Relaxed structures: GaAs0.5Sb0.5/In0.25Al0.75As on In0.25Ga0.75As(001)

Each layer is strained to the substrate's lattice, and an alloy is one quasirandom cell.

Bulk GaAs0.5Sb0.5, strained in its (001) plane (8 As, 16 Ga and 8 Sb atoms), relaxed in r2SCAN+rVV10:
32
Lattice="8.1459 0 0 0 8.1459 0 0 0 11.9573" pbc="T T T"
Ga 8.043 3.967 0.745
Ga 8.138 0.089 0.85
Ga 4.194 4.076 0.855
Ga 4.07 0.007 0.958
As 1.999 0.039 2.298
As 6.139 0.026 2.295
As 6.154 4.04 2.297
Sb 2.011 4.051 2.285
Ga 6.202 6.111 3.643
Ga 6.119 2.027 3.736
Ga 1.927 6.219 3.737
Ga 2.036 1.943 3.831
As 4.107 1.991 5.176
As 8.119 2.007 5.178
Sb 4.094 6.135 5.189
As 8.106 6.147 5.175
Ga 8.14 4.075 6.515
Ga 8.056 0.007 6.623
Ga 4.07 3.951 6.618
Ga 4.179 0.103 6.728
Sb 2.011 0.035 8.181
As 6.152 0.047 8.161
Sb 1.999 4.03 8.17
Sb 6.139 4.045 8.167
Ga 6.113 6.226 9.596
Ga 6.209 1.937 9.716
Ga 2.044 6.103 9.715
Ga 1.92 2.034 9.834
Sb 8.112 6.134 11.249
Sb 4.101 2.007 11.264
As 8.099 1.994 11.27
Sb 4.116 6.148 11.26

Bulk In0.25Al0.75As, strained in its (001) plane (12 Al, 16 As and 4 In atoms), relaxed in r2SCAN+rVV10:
32
Lattice="8.1459 0 0 0 8.1459 0 0 0 11.5435" pbc="T T T"
Al 4.119 4.089 0.696
Al 8.097 4.093 0.695
Al 4.126 8.128 0.697
In 8.091 8.124 0.695
As 2.033 4.074 1.986
As 2.134 0 2.075
As 6.108 4.086 2.187
As 6.009 8.139 2.276
In 2.049 2.059 3.636
Al 6.094 2.055 3.639
In 2.05 6.087 3.635
Al 6.095 6.095 3.631
As 8.049 2.037 5.138
As 4.183 6.099 5.138
As 8.038 6.109 5.115
As 4.169 2.045 5.16
Al 4.114 4.086 6.518
Al 8.098 4.087 6.515
Al 4.117 8.132 6.523
Al 8.102 8.133 6.519
As 2.043 4.169 7.827
As 2.037 8.05 7.851
As 6.11 0 7.981
As 6.095 4.072 7.958
Al 2.056 6.095 9.347
In 2.06 2.049 9.354
Al 6.093 2.05 9.358
Al 6.096 6.095 9.357
As 8.14 6.01 10.708
As 8.04 2.134 10.797
As 4.088 6.109 10.796
As 4.186 2.035 10.885

A superlattice of the two layers (17 Al, 38 As, 24 Ga, 7 In and 10 Sb atoms), relaxed in r2SCAN:
96
Lattice="8.1459 0 0 0 8.1459 0 0 0 35.2664" pbc="T T T"
Ga 8.106 0.027 0.838
Ga 8.038 4.043 0.779
Ga 4.106 0.004 0.882
Ga 4.189 4.073 0.862
As 2.015 0.026 2.237
As 6.126 0.013 2.301
Sb 2.014 4.061 2.292
As 6.142 4.054 2.319
Ga 6.121 2.025 3.732
Ga 6.18 6.113 3.669
Ga 1.945 6.234 3.728
Ga 2.031 1.929 3.798
As 4.1 1.985 5.169
As 8.126 2.001 5.172
Sb 4.084 6.137 5.22
As 8.115 6.151 5.167
Ga 0 4.076 6.516
Ga 8.065 0.006 6.625
Ga 4.065 3.939 6.63
Ga 4.178 0.111 6.744
Sb 2.01 0.035 8.197
As 6.16 0.051 8.166
Sb 1.996 4.024 8.189
Sb 6.142 4.046 8.177
Ga 6.119 6.235 9.612
Ga 6.213 1.933 9.731
Ga 2.044 6.102 9.733
Ga 1.911 2.027 9.857
Sb 4.1 1.991 11.279
As 8.097 1.985 11.299
Sb 8.114 6.137 11.279
Sb 4.119 6.165 11.277
Ga 8.043 3.961 12.729
Ga 4.205 4.075 12.797
Ga 0.002 0.089 12.861
Ga 4.064 0.009 12.967
Sb 2.035 4.049 14.234
As 1.999 0.042 14.342
As 6.142 0.031 14.304
As 6.139 4.034 14.261
Ga 6.195 6.092 15.624
Ga 6.102 2.046 15.739
Ga 1.94 6.175 15.737
Ga 2.059 1.992 15.845
As 8.114 2.12 17.15
As 8.1 6.024 17.147
As 4.12 2.023 17.237
Sb 4.111 6.122 17.195
Al 8.103 4.064 18.635
In 8.075 0.004 18.662
Al 4.139 0.093 18.745
Al 4.111 3.979 18.717
As 2.013 4.053 19.982
As 2.112 0.019 20.072
As 6.128 4.049 20.17
As 6.031 0.026 20.297
In 2.051 6.087 21.617
Al 6.096 6.087 21.607
In 2.023 2.058 21.66
Al 6.113 2.063 21.677
As 4.185 6.096 23.126
As 8.036 6.106 23.107
As 4.163 2.05 23.168
As 8.048 2.041 23.185
Al 4.112 4.09 24.527
Al 8.098 4.099 24.537
Al 4.116 8.128 24.526
Al 8.1 8.121 24.535
As 2.045 4.174 25.843
As 2.038 8.047 25.865
As 6.091 4.077 25.975
As 6.105 8.143 25.995
In 2.057 2.051 27.373
Al 6.091 2.05 27.376
Al 2.054 6.094 27.366
Al 6.093 6.097 27.378
As 8.138 6.011 28.73
As 8.037 2.134 28.824
As 4.084 6.107 28.811
As 4.185 2.036 28.908
Al 4.118 4.096 30.265
Al 8.092 4.096 30.268
Al 4.117 8.121 30.258
In 8.098 8.122 30.271
As 2.034 4.083 31.557
As 2.14 8.137 31.659
As 6.1 4.099 31.77
As 5.998 8.125 31.832
Al 6.079 2.039 33.181
In 2.071 2.067 33.206
In 2.053 6.08 33.234
Al 6.09 6.11 33.231
As 8.037 2.021 34.649
As 4.188 2.045 34.739
As 8.04 6.121 34.711
As 4.179 6.105 34.755
